Relaxed point defects in Cd2Se2Zn2Te8Cu3Al3 (C2)

Each is one defect in a periodic cell, named by the atoms that it adds and removes. Nearby atoms may have rearranged, and its site needn't be the most stable one. Unless it was free, the lattice is the bulk crystal's, which may come from another functional.

One interstitial H atom (Al12Cd8Cu12HSe8Te32Zn8, atomic moments summing to 0.6 μB), loosely relaxed in r2SCAN:
81
Lattice="-12.1496 0 -0.0001 6.0219 0 -12.0906 3.0109 -15.1789 -6.0453" pbc="T T T"
Cd 2.947 -15.084 -18.08
Se -1.589 -13.632 -16.604
Se 4.502 -13.59 -16.546
Zn -3.097 -12.307 -15.114
Zn 2.96 -12.282 -15.089
Cu -0.067 -9.295 -15.11
Cu 6.036 -9.339 -15.101
Se -4.615 -13.634 -13.632
Se 1.44 -13.633 -13.63
Te -1.543 -10.78 -13.623
Te 4.528 -10.776 -13.604
Te -4.69 -7.817 -13.597
Te 1.404 -7.8 -13.617
Te -1.575 -4.839 -13.552
Te 4.554 -4.81 -13.614
Cd -3.071 -15.159 -12.094
Cd 2.98 -15.166 -12.093
Zn 6.015 -12.352 -12.097
Zn -0.059 -12.341 -12.096
Al -3.092 -9.299 -12.088
Al 2.975 -9.291 -12.082
Cu -0.05 -6.323 -12.088
Cu 6.009 -6.306 -12.093
Al -3.127 -3.313 -12.059
Al 2.976 -3.305 -12.087
Se 4.493 -13.613 -10.553
Te -4.643 -10.799 -10.577
Te 1.419 -10.78 -10.564
Te -1.506 -7.817 -10.569
Te 4.568 -7.809 -10.574
Te 1.416 -4.828 -10.593
Te 4.558 -1.854 -10.571
Te -1.523 -1.846 -10.591
Se -1.563 -13.621 -10.547
Te -4.695 -4.829 -10.547
Zn -3.09 -12.3 -9.062
Zn 2.98 -12.29 -9.066
Cu -6.124 -9.325 -9.093
Cu -0.049 -9.307 -9.059
Al -3.086 -6.315 -9.068
Al 2.989 -6.311 -9.074
Cu -6.126 -3.319 -9.051
Cu -0.019 -3.31 -9.113
Cd -3.078 -0.066 -9.085
Cd 3.004 -0.066 -9.067
Se -4.615 -13.623 -7.587
Se 1.471 -13.633 -7.587
Te -7.597 -10.78 -7.578
Te -1.52 -10.794 -7.568
Te -4.656 -7.853 -7.596
Te 1.42 -7.81 -7.565
Te -7.599 -4.806 -7.567
Te -1.438 -4.828 -7.624
Te -4.629 -1.849 -7.567
Te 1.426 -1.845 -7.575
Cd 3.003 -15.171 -6.052
Cu -6.19 -6.383 -6.13
Cu -0.03 -6.312 -6.053
Al -2.981 -3.301 -6.126
Zn -6.114 -12.335 -6.048
Zn -0.03 -12.35 -6.04
Al -3.065 -9.301 -6.043
Al 3.006 -9.294 -6.047
Al 2.979 -3.307 -6.041
Te -4.383 -5.1 -4.842
Te -4.622 -10.78 -4.516
Te 1.475 -10.8 -4.524
Te -1.423 -7.864 -4.535
Te -7.572 -7.809 -4.516
Te 1.423 -4.821 -4.525
Te -7.609 -1.813 -4.548
Te -1.498 -1.844 -4.522
H -5.151 -3.733 -3.396
Al -2.98 -6.368 -3.032
Al -9.151 -6.309 -3.014
Cu -0.014 -3.315 -3.02
Cd -3.07 -0.058 -3.02
Cd -9.152 -0.043 -3.029
Cu -6.361 -3.06 -2.734
Te -10.684 -1.848 -1.516
Te -4.615 -1.747 -1.412
